Relaxed structures from a DFT study of interstitial S at the 1/2⟨110⟩ 60° dislocation in Ir (Fm-3m)

They can include metastable forms and reference structures, such as a clean host or a free molecule. Learned potentials proposed many of the starting structures, and made any amorphous part.

The defect in the dipole's cell (Ir630S), relaxed in PBEsol with the first 426 atoms held:
631
Lattice="41.2196 0 -0.6772 1.2199 26.5685 0.7014 0 0 8.1259" pbc="T T T"
Ir 24.336 1.26 -0.314
Ir 26.027 3.374 -0.24
Ir 32.51 5.323 -0.163
Ir 27.737 5.492 -0.171
Ir 22.82 5.698 -0.175
Ir 40.429 3.069 -0.131
Ir 37.247 5.254 -0.142
Ir 34.148 7.5 -0.118
Ir 38.822 7.468 -0.115
Ir 29.502 7.641 -0.119
Ir 24.94 7.872 -0.109
Ir 20.484 8.04 -0.073
Ir 35.735 9.694 -0.085
Ir 40.367 9.702 -0.11
Ir 31.114 9.81 -0.072
Ir 26.536 10.019 -0.053
Ir 16.011 7.983 0.024
Ir 21.998 10.23 -0.01
Ir 28.119 12.183 -0.007
Ir 23.564 12.403 0.025
Ir 17.475 10.246 0.074
Ir 19.005 12.484 0.07
Ir 25.146 14.57 0.064
Ir 15.953 14.682 0.139
Ir 20.551 14.695 0.09
Ir 22.118 16.889 0.12
Ir 12.946 10.178 0.213
Ir 14.444 12.432 0.158
Ir 11.351 14.57 0.23
Ir 23.715 19.074 0.159
Ir 11.497 7.925 0.259
Ir 9.859 12.287 0.304
Ir 23.893 25.694 0.313
Ir 8.376 9.992 0.387
Ir 5.27 12.09 0.448
Ir 6.76 14.384 0.36
Ir 3.665 16.476 0.445
Ir 2.274 7.549 0.544
Ir 6.922 7.704 0.468
Ir 3.773 9.811 0.503
Ir 2.172 14.21 0.516
Ir 2.463 0.949 0.604
Ir 3.997 3.19 0.607
Ir 0.762 5.301 0.563
Ir 5.506 5.436 0.586
Ir 0.671 11.952 0.553
Ir 7.292 1.122 0.678
Ir 8.803 3.365 0.669
Ir 10.305 5.602 0.677
Ir 12.145 1.304 0.775
Ir 17.028 1.386 0.948
Ir 13.699 3.519 0.879
Ir 21.9 1.357 1.022
Ir 18.641 3.585 1.041
Ir 23.597 3.489 1.104
Ir 15.245 5.711 1.092
Ir 34.88 5.274 1.2
Ir 39.614 5.263 1.228
Ir 30.131 5.398 1.186
Ir 25.317 5.599 1.183
Ir 20.22 5.746 1.175
Ir 36.484 7.469 1.239
Ir 41.159 7.496 1.235
Ir 31.819 7.558 1.235
Ir 27.206 7.746 1.238
Ir 18.258 8.008 1.315
Ir 22.705 7.995 1.259
Ir 33.421 9.737 1.276
Ir 38.051 9.682 1.26
Ir 28.818 9.905 1.289
Ir 24.265 10.141 1.319
Ir 19.733 10.259 1.379
Ir 25.842 12.299 1.363
Ir 21.284 12.469 1.398
Ir 22.851 14.649 1.43
Ir 5.482 23.209 1.39
Ir 6.988 25.452 1.382
Ir 13.752 7.978 1.495
Ir 15.216 10.219 1.49
Ir 16.726 12.467 1.462
Ir 13.652 14.636 1.533
Ir 18.251 14.704 1.465
Ir 15.171 16.891 1.512
Ir 19.802 16.921 1.481
Ir 12.038 19.034 1.535
Ir 16.707 19.131 1.51
Ir 21.382 19.122 1.511
Ir 8.789 21.141 1.481
Ir 13.537 21.285 1.504
Ir 18.272 21.353 1.531
Ir 10.291 23.387 1.456
Ir 15.081 23.522 1.514
Ir 11.82 25.629 1.454
Ir 12.154 12.372 1.579
Ir 9.054 14.484 1.645
Ir 10.546 16.768 1.584
Ir 7.398 18.868 1.626
Ir 23.007 21.306 1.554
Ir 19.867 23.557 1.579
Ir 16.652 25.742 1.564
Ir 21.483 25.749 1.647
Ir 9.222 7.81 1.74
Ir 10.664 10.097 1.656
Ir 7.565 12.187 1.735
Ir 5.95 16.577 1.71
Ir 6.079 9.893 1.807
Ir 4.466 14.286 1.794
Ir 1.602 3.119 1.934
Ir 3.131 5.362 1.928
Ir 4.603 7.618 1.871
Ir 1.461 9.747 1.895
Ir 2.972 12.011 1.86
Ir 4.875 1.031 1.997
Ir 6.399 3.274 1.99
Ir 7.892 5.521 1.958
Ir 9.719 1.218 2.072
Ir 11.224 3.461 2.081
Ir 14.583 1.353 2.225
Ir 19.468 1.397 2.347
Ir 16.165 3.555 2.34
Ir 12.782 5.647 2.277
Ir 24.336 1.26 2.395
Ir 21.138 3.581 2.435
Ir 26.027 3.374 2.469
Ir 32.51 5.323 2.546
Ir 27.737 5.492 2.538
Ir 17.706 5.741 2.507
Ir 22.82 5.698 2.534
Ir 40.429 3.069 2.577
Ir 37.247 5.254 2.567
Ir 34.148 7.5 2.59
Ir 38.822 7.468 2.594
Ir 29.502 7.641 2.589
Ir 24.94 7.872 2.6
Ir 20.484 8.04 2.636
Ir 35.735 9.694 2.624
Ir 40.367 9.702 2.598
Ir 31.114 9.81 2.636
Ir 16.011 7.983 2.732
Ir 26.536 10.019 2.656
Ir 21.998 10.23 2.698
Ir 28.119 12.183 2.702
Ir 23.564 12.403 2.733
Ir 4.559 25.355 2.693
Ir 17.475 10.246 2.783
Ir 19.005 12.484 2.778
Ir 25.146 14.57 2.772
Ir 15.953 14.682 2.848
Ir 20.551 14.695 2.799
Ir 17.486 16.921 2.847
Ir 22.118 16.889 2.828
Ir 6.395 21.055 2.807
Ir 11.166 21.22 2.848
Ir 7.888 23.301 2.78
Ir 12.688 23.464 2.837
Ir 9.407 25.544 2.772
Ir 12.946 10.178 2.922
Ir 14.444 12.432 2.867
Ir 11.351 14.57 2.938
Ir 12.857 16.839 2.896
Ir 9.711 18.96 2.923
Ir 14.371 19.093 2.871
Ir 19.045 19.142 2.863
Ir 23.715 19.074 2.867
Ir 15.905 21.333 2.87
Ir 20.639 21.343 2.898
Ir 17.475 23.554 2.904
Ir 14.233 25.7 2.857
Ir 11.497 7.925 2.968
Ir 9.859 12.287 3.013
Ir 8.244 16.68 2.993
Ir 22.258 23.529 2.953
Ir 23.893 25.694 3.022
Ir 19.07 25.762 2.969
Ir 8.376 9.992 3.096
Ir 6.76 14.384 3.069
Ir 5.106 18.754 3.079
Ir 6.922 7.704 3.177
Ir 3.773 9.811 3.212
Ir 5.27 12.09 3.156
Ir 2.172 14.21 3.225
Ir 3.665 16.476 3.154
Ir 2.463 0.949 3.312
Ir 3.997 3.19 3.316
Ir 0.762 5.301 3.272
Ir 5.506 5.436 3.295
Ir 2.274 7.549 3.253
Ir 0.671 11.952 3.262
Ir 7.292 1.122 3.386
Ir 8.803 3.365 3.377
Ir 10.305 5.602 3.386
Ir 12.145 1.304 3.484
Ir 13.699 3.519 3.587
Ir 17.028 1.386 3.657
Ir 21.9 1.357 3.731
Ir 18.641 3.585 3.749
Ir 23.597 3.489 3.813
Ir 15.245 5.711 3.801
Ir 34.88 5.274 3.908
Ir 39.614 5.263 3.937
Ir 30.131 5.398 3.894
Ir 25.317 5.599 3.892
Ir 20.22 5.746 3.883
Ir 36.484 7.469 3.947
Ir 41.159 7.496 3.944
Ir 31.819 7.558 3.943
Ir 27.206 7.746 3.947
Ir 18.258 8.008 4.023
Ir 22.705 7.995 3.968
Ir 33.421 9.737 3.985
Ir 38.051 9.682 3.968
Ir 28.818 9.905 3.998
Ir 24.265 10.141 4.028
Ir 19.733 10.259 4.088
Ir 25.842 12.299 4.071
Ir 21.284 12.469 4.106
Ir 22.851 14.649 4.139
Ir 5.482 23.209 4.098
Ir 6.988 25.452 4.091
Ir 13.752 7.978 4.203
Ir 15.216 10.219 4.199
Ir 16.726 12.467 4.17
Ir 13.652 14.636 4.241
Ir 18.251 14.704 4.174
Ir 15.171 16.891 4.221
Ir 19.802 16.921 4.19
Ir 12.038 19.034 4.244
Ir 16.707 19.132 4.218
Ir 21.382 19.122 4.219
Ir 8.789 21.141 4.19
Ir 13.537 21.285 4.213
Ir 18.272 21.353 4.239
Ir 10.291 23.387 4.164
Ir 15.081 23.522 4.222
Ir 11.82 25.629 4.163
Ir 12.154 12.372 4.288
Ir 10.546 16.768 4.292
Ir 7.398 18.868 4.335
Ir 23.007 21.306 4.263
Ir 19.867 23.557 4.287
Ir 16.652 25.742 4.273
Ir 9.222 7.81 4.449
Ir 10.664 10.097 4.365
Ir 7.565 12.187 4.444
Ir 9.054 14.484 4.353
Ir 5.95 16.577 4.419
Ir 21.483 25.749 4.355
Ir 6.079 9.893 4.516
Ir 4.466 14.286 4.503
Ir 1.602 3.119 4.642
Ir 3.131 5.362 4.637
Ir 4.603 7.618 4.579
Ir 1.461 9.747 4.604
Ir 2.972 12.011 4.569
Ir 4.875 1.031 4.705
Ir 6.399 3.274 4.699
Ir 7.892 5.521 4.667
Ir 9.719 1.218 4.78
Ir 11.224 3.461 4.79
Ir 14.583 1.353 4.933
Ir 16.165 3.555 5.048
Ir 12.782 5.647 4.985
Ir 24.336 1.26 5.103
Ir 19.468 1.397 5.056
Ir 21.138 3.581 5.144
Ir 26.027 3.374 5.178
Ir 27.737 5.492 5.246
Ir 17.706 5.741 5.216
Ir 22.82 5.698 5.243
Ir 40.429 3.069 5.286
Ir 32.51 5.323 5.254
Ir 37.247 5.254 5.275
Ir 34.148 7.5 5.299
Ir 38.822 7.468 5.302
Ir 29.502 7.641 5.298
Ir 24.94 7.872 5.308
Ir 20.484 8.04 5.344
Ir 35.735 9.694 5.333
Ir 40.367 9.702 5.307
Ir 31.114 9.81 5.345
Ir 16.011 7.983 5.441
Ir 26.536 10.019 5.365
Ir 21.998 10.23 5.407
Ir 28.119 12.183 5.411
Ir 23.564 12.403 5.442
Ir 4.559 25.355 5.402
Ir 17.475 10.246 5.492
Ir 19.005 12.484 5.487
Ir 25.146 14.57 5.481
Ir 20.551 14.695 5.508
Ir 22.118 16.889 5.537
Ir 6.395 21.055 5.516
Ir 7.888 23.301 5.489
Ir 12.688 23.464 5.546
Ir 9.407 25.544 5.481
Ir 12.946 10.178 5.63
Ir 14.444 12.432 5.576
Ir 11.351 14.57 5.647
Ir 15.953 14.682 5.556
Ir 12.857 16.839 5.605
Ir 17.486 16.921 5.556
Ir 9.711 18.96 5.631
Ir 14.371 19.093 5.58
Ir 19.045 19.142 5.572
Ir 23.715 19.074 5.576
Ir 11.166 21.22 5.557
Ir 15.905 21.333 5.579
Ir 20.639 21.343 5.607
Ir 17.475 23.554 5.613
Ir 14.233 25.7 5.565
Ir 11.497 7.925 5.676
Ir 9.859 12.287 5.722
Ir 8.244 16.68 5.702
Ir 22.258 23.529 5.662
Ir 23.893 25.694 5.73
Ir 19.07 25.762 5.678
Ir 8.376 9.992 5.804
Ir 6.76 14.384 5.778
Ir 5.106 18.754 5.788
Ir 6.922 7.704 5.885
Ir 3.773 9.811 5.921
Ir 5.27 12.09 5.865
Ir 2.172 14.21 5.933
Ir 3.665 16.476 5.862
Ir 2.463 0.949 6.021
Ir 3.997 3.19 6.024
Ir 0.762 5.301 5.981
Ir 5.506 5.436 6.003
Ir 2.274 7.549 5.961
Ir 0.671 11.952 5.971
Ir 7.292 1.122 6.095
Ir 8.803 3.365 6.086
Ir 10.305 5.602 6.094
Ir 12.145 1.304 6.192
Ir 13.699 3.519 6.296
Ir 17.028 1.386 6.366
Ir 21.9 1.357 6.439
Ir 23.597 3.489 6.521
Ir 18.641 3.585 6.458
Ir 15.245 5.711 6.509
Ir 34.88 5.274 6.617
Ir 39.614 5.263 6.645
Ir 30.131 5.398 6.603
Ir 25.317 5.599 6.6
Ir 20.22 5.746 6.592
Ir 36.484 7.469 6.656
Ir 41.159 7.496 6.652
Ir 31.819 7.558 6.652
Ir 27.206 7.746 6.655
Ir 18.258 8.008 6.732
Ir 22.705 7.995 6.677
Ir 33.421 9.737 6.694
Ir 38.051 9.682 6.677
Ir 28.818 9.905 6.707
Ir 24.265 10.141 6.737
Ir 19.733 10.259 6.796
Ir 25.842 12.299 6.78
Ir 21.284 12.469 6.815
Ir 22.851 14.649 6.848
Ir 5.482 23.209 6.807
Ir 6.988 25.452 6.799
Ir 13.752 7.978 6.912
Ir 15.216 10.219 6.908
Ir 16.726 12.467 6.879
Ir 18.251 14.704 6.882
Ir 15.171 16.891 6.929
Ir 19.802 16.921 6.899
Ir 16.707 19.132 6.927
Ir 21.382 19.122 6.928
Ir 8.789 21.141 6.899
Ir 13.537 21.285 6.922
Ir 18.272 21.353 6.948
Ir 10.291 23.387 6.873
Ir 15.081 23.522 6.931
Ir 11.82 25.629 6.871
Ir 12.154 12.372 6.997
Ir 13.652 14.636 6.95
Ir 10.546 16.768 7.001
Ir 7.398 18.868 7.043
Ir 12.038 19.034 6.952
Ir 23.007 21.306 6.971
Ir 19.867 23.557 6.996
Ir 16.652 25.742 6.982
Ir 10.664 10.097 7.074
Ir 9.054 14.484 7.062
Ir 5.95 16.577 7.128
Ir 21.483 25.749 7.064
Ir 9.222 7.81 7.158
Ir 6.079 9.893 7.224
Ir 7.565 12.187 7.153
Ir 4.466 14.286 7.211
Ir 3.131 5.362 7.346
Ir 4.603 7.618 7.288
Ir 1.461 9.747 7.313
Ir 2.972 12.011 7.277
Ir 4.875 1.031 7.414
Ir 1.602 3.119 7.351
Ir 6.399 3.274 7.407
Ir 7.892 5.521 7.376
Ir 9.719 1.218 7.489
Ir 11.224 3.461 7.498
Ir 14.583 1.353 7.642
Ir 12.782 5.647 7.694
Ir 19.468 1.397 7.765
Ir 16.165 3.555 7.757
Ir 21.138 3.581 7.852
Ir 17.706 5.741 7.925
Ir 4.559 25.355 8.11
Ir 6.395 21.055 8.225
Ir 7.888 23.301 8.198
Ir 9.407 25.544 8.19
Ir 12.857 16.839 8.313
Ir 17.486 16.921 8.265
Ir 9.711 18.96 8.34
Ir 14.371 19.093 8.289
Ir 19.045 19.142 8.28
Ir 11.166 21.22 8.266
Ir 15.905 21.333 8.287
Ir 20.639 21.343 8.316
Ir 12.688 23.464 8.254
Ir 17.475 23.554 8.321
Ir 14.233 25.7 8.274
Ir 8.244 16.68 8.411
Ir 22.258 23.529 8.371
Ir 19.07 25.762 8.387
Ir 5.106 18.754 8.497
Ir 29.184 1.047 -0.286
Ir 34.025 0.833 -0.222
Ir 38.877 0.869 -0.152
Ir 35.645 3.046 -0.171
Ir 30.859 3.167 -0.214
Ir 37.29 11.898 -0.071
Ir 38.82 14.126 -0.067
Ir 40.337 16.358 -0.094
Ir 41.811 18.599 -0.097
Ir 32.69 11.982 -0.037
Ir 34.262 14.155 -0.011
Ir 29.702 14.35 0.029
Ir 35.819 16.329 0.001
Ir 37.327 18.605 0.044
Ir 31.266 16.491 0.064
Ir 26.716 16.733 0.103
Ir 32.836 18.618 0.098
Ir 28.314 18.894 0.145
Ir 29.996 21.042 0.201
Ir 25.34 21.241 0.205
Ir 31.819 23.152 0.287
Ir 27.021 23.387 0.269
Ir 28.713 25.508 0.341
Ir 40.421 20.889 0.374
Ir 33.561 25.251 0.401
Ir 37.047 23.082 0.516
Ir 38.562 25.241 0.486
Ir 41.875 23.096 0.56
Ir 31.601 0.938 1.093
Ir 26.761 1.157 1.055
Ir 28.448 3.269 1.125
Ir 36.455 0.84 1.163
Ir 33.259 3.077 1.164
Ir 38.041 3.053 1.205
Ir 41.104 14.15 1.243
Ir 34.989 11.924 1.302
Ir 39.59 11.91 1.26
Ir 30.399 12.072 1.332
Ir 36.545 14.112 1.32
Ir 38.069 16.352 1.312
Ir 2.162 25.299 1.296
Ir 31.982 14.239 1.366
Ir 27.423 14.455 1.401
Ir 33.546 16.395 1.392
Ir 28.996 16.621 1.441
Ir 35.082 18.581 1.384
Ir 39.557 18.597 1.356
Ir 4 20.983 1.364
Ir 24.421 16.823 1.466
Ir 30.585 18.769 1.49
Ir 26.023 18.994 1.51
Ir 32.257 20.839 1.549
S 34.449 20.887 1.481
Ir 37.956 20.863 1.622
Ir 27.671 21.152 1.563
Ir 29.409 23.283 1.632
Ir 24.635 23.473 1.613
Ir 34.452 23.159 1.728
Ir 31.131 25.388 1.711
Ir 26.3 25.611 1.683
Ir 2.839 18.652 1.832
Ir 39.44 23.054 1.836
Ir 36.128 25.203 1.836
Ir 0.065 0.903 1.923
Ir 1.386 16.399 1.87
Ir 40.968 25.261 1.911
Ir 29.183 1.047 2.424
Ir 34.038 0.835 2.49
Ir 35.646 3.047 2.538
Ir 30.86 3.164 2.494
Ir 1.567 20.931 2.537
Ir 38.881 0.874 2.561
Ir 37.291 11.896 2.637
Ir 38.819 14.129 2.641
Ir 40.335 16.358 2.608
Ir 41.814 18.589 2.604
Ir 32.691 11.983 2.672
Ir 34.261 14.157 2.7
Ir 29.703 14.35 2.74
Ir 35.808 16.363 2.706
Ir 3.069 23.129 2.691
Ir 31.269 16.492 2.775
Ir 26.717 16.734 2.81
Ir 32.844 18.613 2.822
Ir 37.301 18.623 2.78
Ir 28.318 18.897 2.858
Ir 30.001 21.049 2.921
Ir 25.339 21.242 2.916
Ir 31.85 23.161 2.988
Ir 27.016 23.386 2.979
Ir 40.399 20.873 3.07
Ir 33.565 25.286 3.102
Ir 28.711 25.507 3.05
Ir 37.129 23.05 3.216
Ir 38.562 25.249 3.22
Ir 35.697 20.953 3.26
Ir 41.868 23.088 3.266
Ir 31.614 0.933 3.807
Ir 26.761 1.157 3.764
Ir 28.448 3.267 3.834
Ir 36.437 0.824 3.875
Ir 38.033 3.046 3.916
Ir 33.255 3.087 3.872
Ir 41.104 14.149 3.949
Ir 34.991 11.92 4.009
Ir 39.589 11.911 3.967
Ir 30.4 12.07 4.04
Ir 36.54 14.128 4.023
Ir 38.072 16.348 4.015
Ir 2.159 25.297 4.007
Ir 31.978 14.236 4.077
Ir 27.424 14.46 4.109
Ir 33.544 16.394 4.105
Ir 35.082 18.557 4.149
Ir 39.565 18.577 4.052
Ir 4.015 20.982 4.071
Ir 29.001 16.627 4.151
Ir 24.421 16.824 4.175
Ir 30.603 18.788 4.199
Ir 26.02 18.996 4.217
Ir 32.321 20.919 4.258
Ir 27.682 21.154 4.278
Ir 29.423 23.287 4.337
Ir 24.635 23.474 4.323
Ir 38.08 20.833 4.383
Ir 34.272 23.049 4.403
Ir 31.138 25.393 4.416
Ir 26.299 25.611 4.393
Ir 2.842 18.651 4.538
Ir 36.05 25.149 4.539
Ir 0.066 0.903 4.634
Ir 1.387 16.397 4.577
Ir 39.468 23.057 4.571
Ir 40.967 25.26 4.623
Ir 29.186 1.046 5.132
Ir 34.028 0.843 5.195
Ir 35.643 3.044 5.246
Ir 30.857 3.17 5.202
Ir 1.606 20.934 5.24
Ir 38.844 0.842 5.264
Ir 37.289 11.9 5.345
Ir 38.822 14.124 5.347
Ir 40.336 16.356 5.317
Ir 41.819 18.59 5.308
Ir 32.691 11.982 5.38
Ir 34.261 14.146 5.407
Ir 29.699 14.344 5.447
Ir 35.818 16.335 5.413
Ir 3.093 23.134 5.398
Ir 31.274 16.511 5.483
Ir 26.718 16.735 5.519
Ir 37.328 18.577 5.468
Ir 32.869 18.688 5.534
Ir 28.313 18.892 5.563
Ir 34.606 20.762 5.597
Ir 30.009 21.047 5.623
Ir 25.341 21.243 5.623
Ir 31.853 23.172 5.7
Ir 27.032 23.391 5.687
Ir 40.47 20.874 5.78
Ir 33.593 25.267 5.816
Ir 28.721 25.509 5.759
Ir 36.68 22.779 5.912
Ir 38.475 25.163 5.921
Ir 41.891 23.096 5.974
Ir 31.613 0.934 6.515
Ir 26.761 1.158 6.473
Ir 28.448 3.268 6.543
Ir 36.425 0.819 6.578
Ir 38.03 3.042 6.622
Ir 33.258 3.082 6.581
Ir 34.991 11.919 6.719
Ir 39.589 11.912 6.677
Ir 30.399 12.069 6.749
Ir 36.542 14.12 6.734
Ir 41.104 14.152 6.661
Ir 38.076 16.341 6.731
Ir 2.167 25.3 6.714
Ir 31.978 14.237 6.78
Ir 27.423 14.46 6.819
Ir 33.542 16.389 6.812
Ir 35.101 18.515 6.822
Ir 39.583 18.562 6.751
Ir 3.992 20.983 6.777
Ir 28.998 16.624 6.857
Ir 24.421 16.824 6.883
Ir 30.595 18.785 6.906
Ir 26.02 18.996 6.927
Ir 38.191 20.803 7.021
Ir 32.33 20.911 6.979
Ir 27.684 21.152 6.974
Ir 29.426 23.287 7.048
Ir 24.638 23.474 7.029
Ir 34.209 22.991 7.111
Ir 31.144 25.395 7.128
Ir 26.299 25.612 7.1
Ir 2.84 18.65 7.25
Ir 36.016 25.147 7.236
Ir 0.071 0.906 7.339
Ir 1.386 16.399 7.288
Ir 39.479 23.065 7.262
Ir 40.975 25.267 7.324
Ir 35.788 20.893 7.862
Ir 1.592 20.941 7.964
Ir 3.094 23.134 8.109
